Relaxed surfaces of MgGa2Se4 (I-4)

Miller indices refer to the conventional cell with roughly a = 5.8 Å, c = 10.9 Å. A slab's termination, or an adsorbate's site, needn't be the most stable one. Unless it was free, the lattice is the bulk crystal's, which may come from another functional.

A (101) slab (6 Ga, 3 Mg and 12 Se atoms), relaxed in r2SCAN+rVV10 with the first 7 atoms held:
21
Lattice="5.719 0 0 -2.8595 6.0842 0 0 0 28.1631" pbc="T T F"
Se 1.399 5.406 12.208
Mg 2.859 3.396 12.882
Se 1.32 1.423 13.486
Ga 0 5.767 14.144
Se -1.399 3.959 14.925
Ga 0 2.052 15.406
Se 4.399 0.109 15.955
Se 4.074 1.953 7.034
Mg 5.443 0.274 8.192
Se 1.343 4.142 8.45
Ga 2.942 2.387 8.994
Se 1.516 0.619 9.966
Ga -0.029 4.724 10.321
Se 4.393 2.811 10.943
Se 1.373 2.711 17.317
Mg 2.895 0.767 17.894
Se -1.411 4.777 18.516
Ga 0.053 2.961 19.295
Ga 2.546 5.19 19.967
Se 4.303 1.195 20.079
Se 1.449 3.529 21.142

A (100) slab (8 Ga, 4 Mg and 16 Se atoms), relaxed in r2SCAN+rVV10:
28
Lattice="5.719 0 0 0 10.7407 0 0 0 25.977" pbc="T T F"
Se 1.199 6.597 6.993
Se 4.301 9.475 7.227
Ga 0.022 7.977 8.403
Mg 2.541 5.781 8.858
Ga 3.184 10.298 9.045
Se 4.218 1.487 9.996
Se 1.402 9.254 10.091
Se 1.331 3.91 10.155
Se 4.377 6.884 10.197
Ga 5.672 5.364 11.524
Mg 0.017 0.076 11.572
Ga 2.842 2.7 11.599
Se 1.383 6.825 12.84
Se 4.39 3.939 12.977
Se 4.189 9.309 13
Se 1.476 1.455 13.137
Mg 2.843 5.447 14.405
Ga 0.018 8.07 14.378
Ga 2.907 10.734 14.453
Se 4.201 1.514 15.78
Se 1.528 9.28 15.822
Se 1.458 3.883 15.886
Se 4.36 6.858 15.981
Ga 5.394 4.927 16.932
Mg 0.318 0.41 17.119
Ga 2.838 2.607 17.574
Se 4.277 4.105 18.75
Se 1.661 1.227 18.984

A (101) slab (6 Ga, 3 Mg and 12 Se atoms), relaxed in r2SCAN+rVV10 with the first 9 atoms held:
21
Lattice="5.719 0 0 -2.8595 6.0842 0 0 0 28.8594" pbc="T T F"
Mg 2.859 3.396 11.603
Se 1.32 1.423 12.208
Ga 0 5.767 12.865
Se -1.399 3.959 13.647
Ga 0 2.052 14.127
Se 4.399 0.109 14.677
Se 1.399 2.718 15.978
Mg 2.859 0.709 16.651
Se -1.539 4.82 17.256
Se 1.447 4.187 7.246
Se 1.354 0.406 8.307
Ga 2.476 2.417 8.323
Ga -0.053 4.755 8.993
Se 4.411 2.731 9.677
Se 1.349 5.367 10.952
Ga 0.085 3.171 17.929
Se 4.388 1.238 18.657
Ga 3.042 5.398 19.255
Se 1.414 3.676 19.869
Mg 0.357 5.933 20.546
Se -1.934 6.048 21.378

A (103) slab (8 Ga, 4 Mg and 16 Se atoms), relaxed in r2SCAN+rVV10 with the first 12 atoms held:
28
Lattice="5.719 0 0 -2.8595 10.1208 0 0 0 25.8531" pbc="T T F"
Ga 0 2.85 10.688
Se 4.32 4.742 11.223
Ga 0 6.698 11.447
Se -1.539 8.535 11.745
Mg 2.859 0.426 12.205
Se 1.399 2.504 12.624
Se 1.539 6.164 13.229
Ga 2.859 8.123 13.723
Se 1.461 10.015 14.257
Ga 0 1.851 14.481
Se 4.18 3.688 14.78
Mg 0 5.699 15.24
Se -1.461 5.801 7.032
Se -1.17 9.683 7.425
Ga -0.401 7.536 8.021
Se 1.327 3.185 8.648
Ga 2.609 1.194 8.759
Mg 2.91 5.249 9.076
Se 1.384 7.361 9.584
Se 4.452 0.813 10.171
Se -1.431 7.817 15.64
Se 1.538 1.371 16.25
Ga 2.952 3.311 16.877
Ga 2.573 7.324 17.249
Se 1.461 5.241 17.295
Mg 5.39 0.995 17.997
Se 1.694 8.844 18.64
Se 4.073 2.908 18.836

A (211) slab (10 Ga, 5 Mg and 20 Se atoms), relaxed in r2SCAN+rVV10 with the first 13 atoms held:
35
Lattice="6.7227 0 0 -0.575 10.5013 0 0 0 26.5847" pbc="T T F"
Se 3.827 9.531 11.197
Ga 5.219 5.184 11.514
Se 2.989 5.996 11.961
Mg 4.29 1.424 12.136
Se 1.85 2.2 12.4
Se 0.623 8.972 12.987
Ga 1.858 4.405 13.38
Se 6.259 4.992 13.685
Ga 0.929 0.645 14.002
Se 5.421 1.457 14.449
Mg 6.148 7.387 14.624
Se 3.707 8.163 14.888
Se 3.055 4.433 15.475
Se 4.284 0.661 7.544
Se 2.998 7.645 7.841
Se 2.019 3.753 8.202
Mg 5.184 8.924 8.231
Ga 3.896 2.669 8.776
Ga 2.543 9.647 9.029
Se 0.311 10.428 9.292
Mg 2.098 5.894 9.527
Se 6.28 6.759 9.924
Se 5.533 3.013 10.457
Ga 6.153 8.963 10.992
Ga 3.772 10.339 15.93
Se 2.002 0.453 16.145
Ga 2.791 6.607 16.522
Se 0.531 7.417 16.975
Mg 1.981 2.819 17.236
Se 6.245 3.508 17.423
Ga 5.79 5.746 17.809
Se 4.858 10.292 18.036
Ga 4.766 1.941 18.562
Se 3.819 6.559 18.66
Se 2.923 2.729 19.56

A (102) slab (12 Ga, 6 Mg and 24 Se atoms), relaxed in r2SCAN+rVV10 with the first 14 atoms held:
42
Lattice="5.719 0 0 0 15.6904 0 0 0 24.371" pbc="T T F"
Se 4.399 1.659 11.075
Se 4.18 9.459 11.118
Ga 0 3.676 11.18
Ga 0 7.599 11.18
Mg 0 11.521 11.18
Se 4.258 13.641 11.189
Se 4.32 5.636 11.339
Se 1.539 7.42 13.032
Mg 2.859 1.592 13.137
Se 1.399 3.712 13.146
Ga 2.859 9.437 13.137
Ga 2.859 13.36 13.137
Se 1.32 15.219 13.075
Se 1.461 11.397 13.296
Se 4.548 9.81 6.682
Se 3.922 1.963 7.041
Se 4.256 5.938 7.003
Se 4.219 13.617 7.225
Ga 5.318 7.803 7.673
Ga 5.459 11.65 7.691
Mg 5.423 0.184 7.756
Ga 2.926 1.919 9.133
Se 1.293 3.707 9.148
Mg 2.903 5.72 9.108
Se 1.602 11.531 9.125
Se 1.388 7.936 9.247
Ga 2.815 13.653 9.253
Se 1.487 15.592 9.502
Se 4.291 5.289 14.919
Se 4.39 13.185 14.971
Ga 0.035 3.277 15.109
Mg 5.706 7.387 15.088
Se 4.318 9.535 15.085
Ga 0.089 15.207 15.21
Se 4.28 1.433 15.28
Ga 2.53 5.229 16.419
Ga 2.615 9.366 16.714
Mg 2.527 13.159 16.736
Se 1.405 3.344 17.067
Se 1.533 7.268 17.196
Se 1.154 15.129 17.252
Se 1.684 11.044 17.852
